Relaxed surfaces of AlAuF8 (P21)

Miller indices refer to the conventional cell with roughly a = 5.0 Å, b = 4.9 Å, c = 10.7 Å, beta = 102.8°. A slab's termination, or an adsorbate's site, needn't be the most stable one. Unless it was free, the lattice is the bulk crystal's, which may come from another functional.

A (001) slab (4 Al, 4 Au and 32 F atoms), relaxed in r2SCAN+rVV10:
40
Lattice="4.8613 0 0 0 4.9574 0 0 0 33.4057" pbc="T T F"
F 0.494 1.298 7.124
F 1.972 3.494 7.124
Au 1.225 2.401 8.429
F 2.768 1.288 8.499
F 4.546 3.52 8.459
F 0.431 1.166 9.785
F 2.007 3.642 9.784
F 3.425 0.204 11.241
F 3.88 2.691 11.26
Al 2.433 3.71 11.55
Al 0.003 1.228 11.551
F 1.449 2.248 11.842
F 0.995 4.733 11.859
F 4.437 1.291 13.313
F 2.86 3.773 13.318
F 2.097 1.401 14.598
F 0.322 3.63 14.635
Au 3.637 2.518 14.668
F 4.372 1.397 15.958
F 2.895 3.603 15.987
F 1.941 1.527 17.448
F 0.465 4.279 17.419
Au 1.207 0.406 18.737
F 4.527 1.524 18.807
F 2.752 4.252 18.77
F 2.006 1.634 20.093
F 0.429 4.108 20.088
F 3.425 3.149 21.547
F 3.88 0.677 21.564
Al 2.433 1.696 21.855
Al 0.002 4.172 21.856
F 1.45 0.233 22.145
F 0.995 2.72 22.164
F 2.861 1.758 23.62
F 4.438 4.239 23.621
F 0.337 1.636 24.907
F 2.115 4.361 24.947
Au 3.655 0.523 24.976
F 2.924 1.627 26.281
F 4.402 4.388 26.282

A (001) slab (6 Al, 6 Au and 48 F atoms), relaxed in r2SCAN+rVV10 with the first 24 atoms held:
60
Lattice="4.8613 0 0 0 4.9574 0 0 0 43.7147" pbc="T T F"
F 4.38 1.406 15.956
F 2.901 3.608 15.987
F 1.95 1.518 17.449
F 0.471 4.273 17.419
Au 1.213 0.398 18.739
F 4.534 1.517 18.808
F 2.758 4.243 18.772
F 2.013 1.624 20.096
F 0.433 4.1 20.088
F 3.429 3.139 21.548
F 3.885 0.667 21.568
Al 2.438 1.687 21.859
Al 0.007 4.161 21.856
F 1.454 0.224 22.147
F 0.999 2.709 22.167
F 2.864 1.748 23.626
F 4.443 4.224 23.619
F 0.327 1.605 24.942
F 2.104 4.332 24.907
Au 3.644 0.493 24.976
F 2.901 1.575 26.296
F 4.38 4.33 26.265
F 0.471 2.24 27.728
F 1.95 4.442 27.758
F 0.494 1.307 7.121
F 1.972 3.503 7.121
Au 1.226 2.409 8.426
F 2.769 1.296 8.495
F 4.547 3.529 8.458
F 0.433 1.173 9.782
F 2.01 3.649 9.782
F 3.428 0.21 11.239
F 3.883 2.697 11.257
Al 0.005 1.234 11.548
Al 2.436 3.716 11.547
F 1.452 2.253 11.838
F 0.997 4.738 11.856
F 4.44 1.297 13.31
F 2.862 3.778 13.315
F 2.102 1.407 14.599
F 0.326 3.638 14.632
Au 3.642 2.525 14.667
Au 1.212 3.323 29.048
F 2.757 2.211 29.082
F 4.533 4.442 29.116
F 0.431 2.071 30.399
F 2.01 4.551 30.405
F 3.428 1.11 31.859
F 3.883 3.595 31.876
Al 0.005 2.133 32.168
Al 2.436 4.615 32.167
F 0.998 0.681 32.476
F 1.452 3.152 32.458
F 4.44 2.199 33.933
F 2.864 4.676 33.932
F 0.338 4.552 35.22
F 2.116 2.32 35.257
Au 3.656 3.439 35.289
F 4.402 2.345 36.594
F 2.925 4.541 36.594
